Relaxed surfaces of Ti9O2N4 (P-3c1)

Miller indices refer to the conventional cell with roughly a = 5.2 Å, c = 14.5 Å. A slab's termination, or an adsorbate's site, needn't be the most stable one. Unless it was free, the lattice is the bulk crystal's, which may come from another functional.

A (11-23) slab with H added as an adsorbate (1 H, 32 N, 16 O and 72 Ti atoms), relaxed in RPBE with the first 63 atoms held:
121
Lattice="9.0539 0 0 4.5269 16.5595 0 0 0 23.8327" pbc="T T F"
O 9.011 4.294 6.271
N 5.978 15.327 6.327
N 7.483 9.782 6.407
O 4.488 0.817 6.987
N 2.993 6.312 7
N 10.539 11.831 6.985
N 7.529 0.958 7.102
Ti 8.918 2.541 7.109
N 6.027 6.46 7.103
Ti 7.431 7.994 7.142
O 4.512 12.006 7.059
Ti 3.032 2.35 7.244
Ti 6.013 2.25 7.194
Ti 4.45 7.767 7.156
Ti 10.687 7.857 7.226
Ti 11.957 13.294 7.186
Ti 9.145 13.382 7.214
Ti 5.914 13.595 7.158
Ti 1.507 4.92 7.428
Ti 4.523 5.017 7.437
Ti 7.548 5.042 7.377
Ti 2.986 10.479 7.441
Ti 9.072 10.46 7.391
Ti 6.028 10.573 7.372
Ti 7.502 15.943 7.421
Ti 10.559 16.009 7.448
Ti 4.524 16.103 7.352
N 1.487 2.961 8.308
O 9.056 8.5 8.322
N 7.541 14.006 8.283
O 4.53 3.107 8.397
N 3.032 8.627 8.428
N 10.557 14.159 8.416
Ti 1.494 1.133 9.306
Ti 4.533 1.095 9.334
Ti 7.538 1.133 9.318
Ti 3.026 6.622 9.313
Ti 6.095 6.639 9.334
Ti 9.012 6.618 9.345
Ti 7.482 12.189 9.326
Ti 10.601 12.167 9.322
N 6.045 10.611 9.442
Ti 4.565 12.162 9.363
N 7.541 5.099 9.454
N 1.496 5.259 9.549
O 9.034 10.756 9.537
O 4.519 16.153 9.457
N 7.516 16.296 9.555
Ti 2.954 3.715 9.706
Ti 9.095 3.73 9.673
Ti 4.545 9.208 9.689
Ti 7.564 9.215 9.74
Ti 10.545 9.208 9.719
Ti 6.084 14.727 9.695
Ti 8.996 14.743 9.675
Ti 12.068 14.687 9.739
Ti 6.06 3.677 9.751
N 6.046 1.72 10.619
O 4.547 7.259 10.637
N 12.083 12.765 10.627
O 9.034 1.875 10.696
N 7.535 7.415 10.714
N 6.024 12.929 10.706
Ti 1.561 5.446 11.612
Ti 7.545 5.461 11.582
Ti 6.047 11.013 11.58
Ti 12.015 10.966 11.636
Ti 4.509 16.479 11.635
Ti 7.563 16.487 11.613
Ti 10.545 16.486 11.596
Ti 4.489 5.422 11.699
Ti 9.113 10.947 11.654
N 3.029 3.88 11.75
N 10.578 9.382 11.784
O 9.074 14.944 11.801
N 6.039 4.036 11.858
O 4.541 9.55 11.854
N 12.057 15.085 11.891
Ti 1.495 2.496 12.009
Ti 4.577 2.517 11.978
Ti 7.488 2.492 11.99
Ti 3.032 7.999 12.039
Ti 6.033 7.983 12.028
Ti 9.035 8.008 12.041
Ti 4.487 13.53 11.969
Ti 7.508 13.525 12.01
Ti 10.624 13.506 12.003
N 1.487 0.501 12.9
N 7.551 11.532 12.91
O 4.517 0.655 13.008
O 9.047 6.043 12.986
N 3.038 6.176 13.038
N 10.56 11.687 13.037
Ti 9.071 4.116 13.831
Ti 2.901 4.153 13.784
Ti 6.176 4.208 13.896
Ti 4.516 9.65 13.937
Ti 7.561 9.674 13.865
Ti 10.606 9.749 13.921
Ti 6.065 15.217 13.886
Ti 9.029 15.235 13.937
Ti 12.091 15.135 13.952
Ti 2.889 1.267 14.113
Ti 8.963 12.305 14.115
Ti 6.146 12.397 14.136
Ti 6.085 1.199 14.237
Ti 9.105 1.356 14.166
N 7.541 2.684 14.22
Ti 10.604 6.771 14.179
N 6.024 8.264 14.176
Ti 12.171 12.114 14.185
N 1.503 2.787 14.331
Ti 4.582 6.756 14.327
Ti 7.452 6.829 14.255
O 9.095 8.29 14.343
O 4.536 13.689 14.272
N 7.57 13.861 14.343
N 10.64 15.957 14.893
N 3.06 10.391 15.01
O 6.045 5.695 15.118
H 3.017 6.833 15.443

A (11-23) slab with H added as an adsorbate (1 H, 32 N, 16 O and 72 Ti atoms), relaxed in RPBE with the first 63 atoms held:
121
Lattice="9.0539 0 0 4.5269 16.5595 0 0 0 23.8327" pbc="T T F"
O 9.011 4.294 6.271
N 5.978 15.327 6.327
N 7.483 9.782 6.407
O 4.488 0.817 6.987
N 2.993 6.312 7
N 10.539 11.831 6.985
N 7.529 0.958 7.102
Ti 8.918 2.541 7.109
N 6.027 6.46 7.103
Ti 7.431 7.994 7.142
O 4.512 12.006 7.059
Ti 3.032 2.35 7.244
Ti 6.013 2.25 7.194
Ti 4.45 7.767 7.156
Ti 10.687 7.857 7.226
Ti 11.957 13.294 7.186
Ti 9.145 13.382 7.214
Ti 5.914 13.595 7.158
Ti 1.507 4.92 7.428
Ti 4.523 5.017 7.437
Ti 7.548 5.042 7.377
Ti 2.986 10.479 7.441
Ti 9.072 10.46 7.391
Ti 6.028 10.573 7.372
Ti 7.502 15.943 7.421
Ti 10.559 16.009 7.448
Ti 4.524 16.103 7.352
N 1.487 2.961 8.308
O 9.056 8.5 8.322
N 7.541 14.006 8.283
O 4.53 3.107 8.397
N 3.032 8.627 8.428
N 10.557 14.159 8.416
Ti 1.494 1.133 9.306
Ti 4.533 1.095 9.334
Ti 7.538 1.133 9.318
Ti 3.026 6.622 9.313
Ti 6.095 6.639 9.334
Ti 9.012 6.618 9.345
Ti 7.482 12.189 9.326
Ti 10.601 12.167 9.322
N 6.045 10.611 9.442
Ti 4.565 12.162 9.363
N 7.541 5.099 9.454
N 1.496 5.259 9.549
O 9.034 10.756 9.537
O 4.519 16.153 9.457
N 7.516 16.296 9.555
Ti 2.954 3.715 9.706
Ti 9.095 3.73 9.673
Ti 4.545 9.208 9.689
Ti 7.564 9.215 9.74
Ti 10.545 9.208 9.719
Ti 6.084 14.727 9.695
Ti 8.996 14.743 9.675
Ti 12.068 14.687 9.739
Ti 6.06 3.677 9.751
N 6.046 1.72 10.619
O 4.547 7.259 10.637
N 12.083 12.765 10.627
O 9.034 1.875 10.696
N 7.535 7.415 10.714
N 6.024 12.929 10.706
Ti 1.569 5.444 11.617
Ti 7.543 5.458 11.582
Ti 6.051 11.012 11.582
Ti 12.02 10.966 11.639
Ti 4.506 16.473 11.633
Ti 7.551 16.476 11.621
Ti 10.547 16.488 11.596
Ti 4.483 5.414 11.7
Ti 9.116 10.946 11.653
N 3.027 3.884 11.763
N 10.582 9.385 11.788
O 9.075 14.943 11.801
N 6.037 4.035 11.861
O 4.543 9.551 11.857
N 12.052 15.082 11.91
Ti 1.49 2.503 12.02
Ti 4.571 2.516 11.973
Ti 7.483 2.488 11.991
Ti 3.033 8 12.034
Ti 6.029 7.983 12.027
Ti 9.032 8.018 12.031
Ti 4.493 13.532 11.975
Ti 7.513 13.522 12.005
Ti 10.625 13.502 11.997
N 1.486 0.498 12.897
N 7.56 11.533 12.905
O 4.512 0.651 13.009
O 9.042 6.045 12.963
N 10.558 11.686 13.038
N 3.031 6.183 13.059
Ti 9.068 4.112 13.835
Ti 2.889 4.166 13.816
Ti 6.176 4.204 13.897
Ti 4.52 9.637 13.943
Ti 7.563 9.676 13.873
Ti 10.611 9.749 13.922
Ti 6.069 15.231 13.941
Ti 9.03 15.239 13.936
Ti 12.13 15.166 13.976
Ti 2.894 1.271 14.112
Ti 10.535 6.761 14.138
Ti 8.965 12.31 14.114
Ti 6.151 12.391 14.125
Ti 6.068 1.219 14.243
Ti 9.103 1.333 14.19
N 7.546 2.674 14.215
Ti 4.623 6.726 14.237
N 6.056 8.279 14.181
Ti 12.154 12.12 14.197
N 1.498 2.772 14.332
Ti 7.464 6.827 14.268
O 4.533 13.648 14.259
N 7.569 13.864 14.344
O 9.093 8.298 14.356
N 10.642 15.965 14.877
N 3.073 10.398 15.016
H 4.625 16.127 14.977
O 6.082 5.699 15.11

A (11-23) slab with H added as an adsorbate (1 H, 32 N, 16 O and 72 Ti atoms), relaxed in RPBE with the first 63 atoms held:
121
Lattice="9.0539 0 0 4.5269 16.5595 0 0 0 23.8327" pbc="T T F"
O 9.011 4.294 6.271
N 5.978 15.327 6.327
N 7.483 9.782 6.407
O 4.488 0.817 6.987
N 2.993 6.312 7
N 10.539 11.831 6.985
N 7.529 0.958 7.102
Ti 8.918 2.541 7.109
N 6.027 6.46 7.103
Ti 7.431 7.994 7.142
O 4.512 12.006 7.059
Ti 3.032 2.35 7.244
Ti 6.013 2.25 7.194
Ti 4.45 7.767 7.156
Ti 10.687 7.857 7.226
Ti 11.957 13.294 7.186
Ti 9.145 13.382 7.214
Ti 5.914 13.595 7.158
Ti 1.507 4.92 7.428
Ti 4.523 5.017 7.437
Ti 7.548 5.042 7.377
Ti 2.986 10.479 7.441
Ti 9.072 10.46 7.391
Ti 6.028 10.573 7.372
Ti 7.502 15.943 7.421
Ti 10.559 16.009 7.448
Ti 4.524 16.103 7.352
N 1.487 2.961 8.308
O 9.056 8.5 8.322
N 7.541 14.006 8.283
O 4.53 3.107 8.397
N 3.032 8.627 8.428
N 10.557 14.159 8.416
Ti 1.494 1.133 9.306
Ti 4.533 1.095 9.334
Ti 7.538 1.133 9.318
Ti 3.026 6.622 9.313
Ti 6.095 6.639 9.334
Ti 9.012 6.618 9.345
Ti 7.482 12.189 9.326
Ti 10.601 12.167 9.322
N 6.045 10.611 9.442
Ti 4.565 12.162 9.363
N 7.541 5.099 9.454
N 1.496 5.259 9.549
O 9.034 10.756 9.537
O 4.519 16.153 9.457
N 7.516 16.296 9.555
Ti 2.954 3.715 9.706
Ti 9.095 3.73 9.673
Ti 4.545 9.208 9.689
Ti 7.564 9.215 9.74
Ti 10.545 9.208 9.719
Ti 6.084 14.727 9.695
Ti 8.996 14.743 9.675
Ti 12.068 14.687 9.739
Ti 6.06 3.677 9.751
N 6.046 1.72 10.619
O 4.547 7.259 10.637
N 12.083 12.765 10.627
O 9.034 1.875 10.696
N 7.535 7.415 10.714
N 6.024 12.929 10.706
Ti 1.569 5.449 11.618
Ti 7.541 5.457 11.582
Ti 6.047 11.014 11.581
Ti 4.512 16.483 11.634
Ti 7.563 16.487 11.614
Ti 10.545 16.486 11.597
Ti 4.484 5.415 11.698
Ti 9.112 10.952 11.653
Ti 12.03 10.96 11.67
N 3.03 3.888 11.765
N 10.578 9.387 11.788
O 9.075 14.944 11.8
N 6.038 4.036 11.863
O 4.543 9.55 11.865
N 12.059 15.088 11.889
Ti 1.498 2.505 12.014
Ti 4.573 2.519 11.979
Ti 7.488 2.491 11.991
Ti 3.03 8.001 12.032
Ti 6.028 7.981 12.02
Ti 9.028 8.016 12.025
Ti 4.485 13.534 11.964
Ti 7.51 13.529 12.011
Ti 10.629 13.502 12.007
N 1.489 0.505 12.9
N 7.551 11.54 12.906
O 4.519 0.655 13.008
O 9.037 6.049 12.966
N 3.034 6.189 13.054
N 10.568 11.693 13.056
Ti 9.066 4.116 13.833
Ti 2.887 4.175 13.818
Ti 6.177 4.204 13.902
Ti 7.562 9.689 13.872
Ti 10.574 9.746 13.895
Ti 6.064 15.219 13.886
Ti 9.021 15.239 13.939
Ti 4.522 9.634 13.952
Ti 12.086 15.14 13.95
Ti 2.892 1.271 14.111
Ti 10.537 6.767 14.135
Ti 8.97 12.309 14.11
Ti 6.155 12.396 14.135
Ti 6.086 1.193 14.239
Ti 9.104 1.355 14.167
N 7.54 2.679 14.222
Ti 4.621 6.728 14.234
N 6.045 8.296 14.174
Ti 12.219 12.133 14.179
N 1.503 2.788 14.333
Ti 7.464 6.836 14.259
O 4.539 13.697 14.27
N 7.57 13.869 14.349
O 9.098 8.305 14.354
N 10.634 15.95 14.902
O 6.086 5.709 15.107
N 3.056 10.373 15.177
H 3.029 10.248 16.195

A (11-23) slab with N added as an adsorbate (33 N, 16 O and 72 Ti atoms), relaxed in RPBE with the first 63 atoms held:
121
Lattice="9.0539 0 0 4.5269 16.5595 0 0 0 23.8327" pbc="T T F"
O 9.011 4.294 6.271
N 5.978 15.327 6.327
N 7.483 9.782 6.407
O 4.488 0.817 6.987
N 2.993 6.312 7
N 10.539 11.831 6.985
N 7.529 0.958 7.102
Ti 8.918 2.541 7.109
N 6.027 6.46 7.103
Ti 7.431 7.994 7.142
O 4.512 12.006 7.059
Ti 3.032 2.35 7.244
Ti 6.013 2.25 7.194
Ti 4.45 7.767 7.156
Ti 10.687 7.857 7.226
Ti 11.957 13.294 7.186
Ti 9.145 13.382 7.214
Ti 5.914 13.595 7.158
Ti 1.507 4.92 7.428
Ti 4.523 5.017 7.437
Ti 7.548 5.042 7.377
Ti 2.986 10.479 7.441
Ti 9.072 10.46 7.391
Ti 6.028 10.573 7.372
Ti 7.502 15.943 7.421
Ti 10.559 16.009 7.448
Ti 4.524 16.103 7.352
N 1.487 2.961 8.308
O 9.056 8.5 8.322
N 7.541 14.006 8.283
O 4.53 3.107 8.397
N 3.032 8.627 8.428
N 10.557 14.159 8.416
Ti 1.494 1.133 9.306
Ti 4.533 1.095 9.334
Ti 7.538 1.133 9.318
Ti 3.026 6.622 9.313
Ti 6.095 6.639 9.334
Ti 9.012 6.618 9.345
Ti 7.482 12.189 9.326
Ti 10.601 12.167 9.322
N 6.045 10.611 9.442
Ti 4.565 12.162 9.363
N 7.541 5.099 9.454
N 1.496 5.259 9.549
O 9.034 10.756 9.537
O 4.519 16.153 9.457
N 7.516 16.296 9.555
Ti 2.954 3.715 9.706
Ti 9.095 3.73 9.673
Ti 4.545 9.208 9.689
Ti 7.564 9.215 9.74
Ti 10.545 9.208 9.719
Ti 6.084 14.727 9.695
Ti 8.996 14.743 9.675
Ti 12.068 14.687 9.739
Ti 6.06 3.677 9.751
N 6.046 1.72 10.619
O 4.547 7.259 10.637
N 12.083 12.765 10.627
O 9.034 1.875 10.696
N 7.535 7.415 10.714
N 6.024 12.929 10.706
Ti 10.538 16.467 11.546
Ti 1.58 5.417 11.636
Ti 7.521 5.459 11.584
Ti 6.046 11.014 11.589
Ti 12.028 10.97 11.638
Ti 4.51 16.491 11.637
Ti 7.543 16.461 11.606
Ti 4.485 5.414 11.679
Ti 9.116 10.953 11.656
N 3.045 3.871 11.803
N 10.596 9.403 11.779
O 9.075 14.893 11.771
N 6.041 4.038 11.897
O 4.54 9.551 11.869
N 12.062 15.088 11.889
Ti 1.518 2.499 12.023
Ti 4.593 2.503 12.013
Ti 7.489 2.477 12.013
Ti 3.035 8.012 12.028
Ti 6.05 8.015 12.006
Ti 9.053 8.047 11.992
Ti 4.493 13.537 11.97
Ti 7.507 13.523 12.011
Ti 10.632 13.5 12.003
N 1.507 0.495 12.922
O 4.524 0.515 12.91
O 9.043 6.03 12.94
N 7.555 11.547 12.915
N 3.028 6.186 13.046
N 10.57 11.693 13.049
Ti 9.048 4.118 13.887
Ti 3.092 4.185 13.945
Ti 7.56 9.708 13.887
Ti 10.614 9.762 13.917
Ti 12.097 15.146 13.946
Ti 6.058 15.213 13.879
Ti 9.037 15.244 13.93
Ti 5.993 4.125 13.992
Ti 4.541 9.628 13.969
Ti 2.968 1.366 14.101
Ti 10.535 6.794 14.079
Ti 7.574 6.917 14.141
Ti 8.969 12.322 14.119
Ti 6.022 1.292 14.241
Ti 9.13 1.369 14.171
N 4.532 2.657 14.232
N 7.539 2.693 14.237
Ti 4.677 6.651 14.225
N 6.067 8.219 14.22
Ti 12.188 12.118 14.186
Ti 6.153 12.406 14.152
N 1.518 2.83 14.305
O 4.541 13.696 14.277
O 9.102 8.337 14.355
N 7.572 13.87 14.35
N 10.641 15.978 14.84
N 3.08 10.381 15.009
O 4.565 5.07 15.183

A (0001) slab (8 N, 4 O and 18 Ti atoms), relaxed in RPBE with the first 18 atoms held:
30
Lattice="5.2273 0 0 -2.6136 4.5269 0 0 0 29.1027" pbc="T T F"
Ti 1.784 0.044 10.909
Ti 4.297 1.523 10.909
Ti 1.76 2.96 10.909
N 0 3.018 12.012
N 2.614 1.509 12.205
Ti 0.854 1.567 13.309
Ti -1.683 3.004 13.309
Ti 0.83 4.483 13.309
O 0 0 14.46
N 0 3.018 14.643
Ti 1.735 0 15.755
Ti -0.868 1.503 15.755
Ti 1.746 3.024 15.755
N 2.614 1.509 16.868
O 0 0 17.05
Ti 3.443 0.044 18.202
Ti 0.93 1.523 18.202
Ti 3.467 2.96 18.202
N 0 3.018 7.597
Ti 0.847 1.542 8.475
Ti -1.701 3.023 8.475
Ti 0.855 4.489 8.475
N 2.614 1.509 9.603
O 0 0 9.778
N 0 3.018 19.319
N 2.614 1.509 19.498
Ti -0.818 1.49 20.544
Ti 1.732 3.073 20.544
Ti -0.914 4.49 20.544
O 0 0 21.513

A (0001) slab with CO added as an adsorbate (1 C, 8 N, 5 O and 18 Ti atoms), relaxed in RPBE with the first 24 atoms held:
32
Lattice="5.2273 0 0 -2.6136 4.5269 0 0 0 29.1027" pbc="T T F"
N 0 3.018 6.347
Ti 0.847 1.542 7.225
Ti -1.701 3.023 7.225
Ti 0.855 4.489 7.225
N 2.614 1.509 8.353
O 0 0 8.528
Ti 1.784 0.044 9.659
Ti 4.297 1.523 9.659
Ti 1.76 2.96 9.659
N 0 3.018 10.762
N 2.614 1.509 10.955
Ti 0.854 1.567 12.059
Ti -1.683 3.004 12.059
Ti 0.83 4.483 12.059
O 0 0 13.21
N 0 3.018 13.393
Ti 1.735 0 14.505
Ti -0.868 1.503 14.505
Ti 1.746 3.024 14.505
N 2.614 1.509 15.618
O 0 0 15.8
Ti 3.443 0.044 16.952
Ti 0.93 1.523 16.952
Ti 3.467 2.96 16.952
N 0 3.038 18.017
N 2.638 1.522 18.336
Ti -0.737 1.522 19.31
Ti 1.672 3.106 19.342
Ti -0.854 4.474 19.339
O 0.035 0.053 20.194
C 0.225 2.99 20.672
O -0.985 2.684 21.003

A (0001) slab with CO added as an adsorbate (1 C, 8 N, 5 O and 18 Ti atoms), relaxed in RPBE with the first 24 atoms held:
32
Lattice="5.2273 0 0 -2.6136 4.5269 0 0 0 29.1027" pbc="T T F"
O 0 0 6.34
Ti -0.818 1.49 7.309
Ti 1.732 3.073 7.309
Ti -0.914 4.49 7.309
N 2.614 1.509 8.355
N 0 3.018 8.534
Ti 3.443 0.044 9.651
Ti 0.93 1.523 9.651
Ti 3.467 2.96 9.651
O 0 0 10.802
N 2.614 1.509 10.985
Ti 1.735 0 12.098
Ti -0.868 1.503 12.098
Ti 1.746 3.024 12.098
N 0 3.018 13.21
O 0 0 13.393
Ti 0.854 1.567 14.544
Ti -1.683 3.004 14.544
Ti 0.83 4.483 14.544
N 2.614 1.509 15.647
N 0 3.018 15.84
Ti 1.784 0.044 16.944
Ti 4.297 1.523 16.944
Ti 1.76 2.96 16.944
O 0.021 0.032 18.142
N 2.562 1.513 18.252
Ti 3.486 0.008 19.311
Ti 3.437 2.97 19.301
Ti 0.89 1.528 19.589
N -0.058 3.084 20.539
C -0.713 4.287 20.657
O -2.045 4.351 20.958

A (11-23) slab with S added as an adsorbate (32 N, 16 O, 1 S and 72 Ti atoms), relaxed in RPBE with the first 63 atoms held:
121
Lattice="9.0539 0 0 4.5269 16.5595 0 0 0 23.8327" pbc="T T F"
O 9.011 4.294 6.271
N 5.978 15.327 6.327
N 7.483 9.782 6.407
O 4.488 0.817 6.987
N 2.993 6.312 7
N 10.539 11.831 6.985
N 7.529 0.958 7.102
Ti 8.918 2.541 7.109
N 6.027 6.46 7.103
Ti 7.431 7.994 7.142
O 4.512 12.006 7.059
Ti 3.032 2.35 7.244
Ti 6.013 2.25 7.194
Ti 4.45 7.767 7.156
Ti 10.687 7.857 7.226
Ti 11.957 13.294 7.186
Ti 9.145 13.382 7.214
Ti 5.914 13.595 7.158
Ti 1.507 4.92 7.428
Ti 4.523 5.017 7.437
Ti 7.548 5.042 7.377
Ti 2.986 10.479 7.441
Ti 9.072 10.46 7.391
Ti 6.028 10.573 7.372
Ti 7.502 15.943 7.421
Ti 10.559 16.009 7.448
Ti 4.524 16.103 7.352
N 1.487 2.961 8.308
O 9.056 8.5 8.322
N 7.541 14.006 8.283
O 4.53 3.107 8.397
N 3.032 8.627 8.428
N 10.557 14.159 8.416
Ti 1.494 1.133 9.306
Ti 4.533 1.095 9.334
Ti 7.538 1.133 9.318
Ti 3.026 6.622 9.313
Ti 6.095 6.639 9.334
Ti 9.012 6.618 9.345
Ti 7.482 12.189 9.326
Ti 10.601 12.167 9.322
N 6.045 10.611 9.442
Ti 4.565 12.162 9.363
N 7.541 5.099 9.454
N 1.496 5.259 9.549
O 9.034 10.756 9.537
O 4.519 16.153 9.457
N 7.516 16.296 9.555
Ti 2.954 3.715 9.706
Ti 9.095 3.73 9.673
Ti 4.545 9.208 9.689
Ti 7.564 9.215 9.74
Ti 10.545 9.208 9.719
Ti 6.084 14.727 9.695
Ti 8.996 14.743 9.675
Ti 12.068 14.687 9.739
Ti 6.06 3.677 9.751
N 6.046 1.72 10.619
O 4.547 7.259 10.637
N 12.083 12.765 10.627
O 9.034 1.875 10.696
N 7.535 7.415 10.714
N 6.024 12.929 10.706
Ti 1.561 5.439 11.61
Ti 7.535 5.458 11.574
Ti 6.048 11.011 11.581
Ti 12.014 10.964 11.639
Ti 4.511 16.481 11.637
Ti 7.564 16.487 11.615
Ti 10.547 16.485 11.595
Ti 4.482 5.414 11.702
Ti 9.113 10.95 11.653
N 3.034 3.88 11.782
N 10.574 9.385 11.785
O 9.074 14.944 11.8
N 6.034 4.031 11.858
O 4.541 9.548 11.854
N 12.06 15.083 11.89
Ti 1.503 2.509 12.015
Ti 4.57 2.522 11.981
Ti 7.487 2.491 11.985
Ti 3.035 8.013 12.045
Ti 6.031 7.985 12.022
Ti 9.029 8.013 12.032
Ti 4.486 13.529 11.971
Ti 7.507 13.526 12.011
Ti 10.624 13.505 12.004
N 1.491 0.504 12.903
O 9.044 6.044 12.95
N 7.552 11.535 12.909
O 4.517 0.654 13.008
N 3.021 6.216 12.994
N 10.561 11.686 13.038
Ti 9.067 4.122 13.797
Ti 2.9 4.222 13.866
Ti 6.187 4.2 13.895
Ti 4.526 9.633 13.94
Ti 7.561 9.68 13.866
Ti 10.606 9.742 13.916
Ti 6.066 15.216 13.886
Ti 9.03 15.237 13.937
Ti 12.091 15.133 13.951
Ti 2.89 1.285 14.109
Ti 8.967 12.305 14.118
Ti 6.149 12.399 14.138
Ti 6.095 1.187 14.225
Ti 9.111 1.365 14.169
N 7.543 2.677 14.211
Ti 10.561 6.739 14.228
Ti 7.468 6.837 14.235
N 6.043 8.268 14.178
Ti 12.174 12.103 14.186
N 1.509 2.796 14.321
Ti 4.599 6.703 14.346
O 9.088 8.285 14.32
O 4.536 13.686 14.271
N 7.571 13.862 14.344
N 10.641 15.953 14.898
N 3.065 10.373 15.008
O 6.158 5.692 15.096
S 2.924 5.865 15.908

A (11-23) slab with S added as an adsorbate (32 N, 16 O, 1 S and 72 Ti atoms), relaxed in RPBE with the first 63 atoms held:
121
Lattice="9.0539 0 0 4.5269 16.5595 0 0 0 23.8327" pbc="T T F"
O 9.011 4.294 6.271
N 5.978 15.327 6.327
N 7.483 9.782 6.407
O 4.488 0.817 6.987
N 2.993 6.312 7
N 10.539 11.831 6.985
N 7.529 0.958 7.102
Ti 8.918 2.541 7.109
N 6.027 6.46 7.103
Ti 7.431 7.994 7.142
O 4.512 12.006 7.059
Ti 3.032 2.35 7.244
Ti 6.013 2.25 7.194
Ti 4.45 7.767 7.156
Ti 10.687 7.857 7.226
Ti 11.957 13.294 7.186
Ti 9.145 13.382 7.214
Ti 5.914 13.595 7.158
Ti 1.507 4.92 7.428
Ti 4.523 5.017 7.437
Ti 7.548 5.042 7.377
Ti 2.986 10.479 7.441
Ti 9.072 10.46 7.391
Ti 6.028 10.573 7.372
Ti 7.502 15.943 7.421
Ti 10.559 16.009 7.448
Ti 4.524 16.103 7.352
N 1.487 2.961 8.308
O 9.056 8.5 8.322
N 7.541 14.006 8.283
O 4.53 3.107 8.397
N 3.032 8.627 8.428
N 10.557 14.159 8.416
Ti 1.494 1.133 9.306
Ti 4.533 1.095 9.334
Ti 7.538 1.133 9.318
Ti 3.026 6.622 9.313
Ti 6.095 6.639 9.334
Ti 9.012 6.618 9.345
Ti 7.482 12.189 9.326
Ti 10.601 12.167 9.322
N 6.045 10.611 9.442
Ti 4.565 12.162 9.363
N 7.541 5.099 9.454
N 1.496 5.259 9.549
O 9.034 10.756 9.537
O 4.519 16.153 9.457
N 7.516 16.296 9.555
Ti 2.954 3.715 9.706
Ti 9.095 3.73 9.673
Ti 4.545 9.208 9.689
Ti 7.564 9.215 9.74
Ti 10.545 9.208 9.719
Ti 6.084 14.727 9.695
Ti 8.996 14.743 9.675
Ti 12.068 14.687 9.739
Ti 6.06 3.677 9.751
N 6.046 1.72 10.619
O 4.547 7.259 10.637
N 12.083 12.765 10.627
O 9.034 1.875 10.696
N 7.535 7.415 10.714
N 6.024 12.929 10.706
Ti 1.562 5.414 11.632
Ti 7.513 5.465 11.598
Ti 6.041 11.013 11.591
Ti 9.115 10.955 11.648
Ti 12.024 10.96 11.636
Ti 4.511 16.48 11.639
Ti 7.568 16.482 11.611
Ti 10.549 16.479 11.593
Ti 4.484 5.409 11.655
N 3.024 3.879 11.782
N 10.591 9.394 11.776
O 9.076 14.937 11.792
N 6.04 4.035 11.873
O 4.539 9.541 11.868
N 12.065 15.082 11.889
Ti 1.504 2.501 12.017
Ti 4.567 2.517 11.983
Ti 7.492 2.497 11.996
Ti 3.039 7.996 12.037
Ti 6.033 8.008 12.014
Ti 9.038 8.045 12.004
Ti 4.489 13.53 11.967
Ti 7.508 13.529 12.008
Ti 10.628 13.507 12.004
N 1.502 0.496 12.898
O 9.04 6.056 12.92
N 7.557 11.544 12.908
O 4.528 0.633 13.008
N 10.571 11.692 13.039
N 3.008 6.177 13.077
Ti 6.014 4.052 13.935
Ti 3.042 4.202 13.884
Ti 7.548 9.693 13.86
Ti 10.613 9.741 13.895
Ti 6.069 15.208 13.884
Ti 9.039 15.227 13.937
Ti 9.052 4.13 14.03
Ti 4.54 9.583 13.976
Ti 12.076 15.115 13.96
Ti 2.895 1.276 14.097
Ti 4.714 6.589 14.149
Ti 8.971 12.315 14.112
Ti 6.154 12.402 14.142
Ti 6.148 1.126 14.193
Ti 9.133 1.363 14.158
N 7.554 2.66 14.218
Ti 10.485 6.754 14.168
N 6.084 8.179 14.222
Ti 12.197 12.091 14.174
N 1.538 2.806 14.328
Ti 7.643 6.91 14.29
O 9.082 8.409 14.305
O 4.541 13.683 14.27
N 7.572 13.861 14.346
N 10.62 15.904 14.931
O 4.589 4.838 15.039
N 3.086 10.359 14.999
S 9.078 5.678 15.9
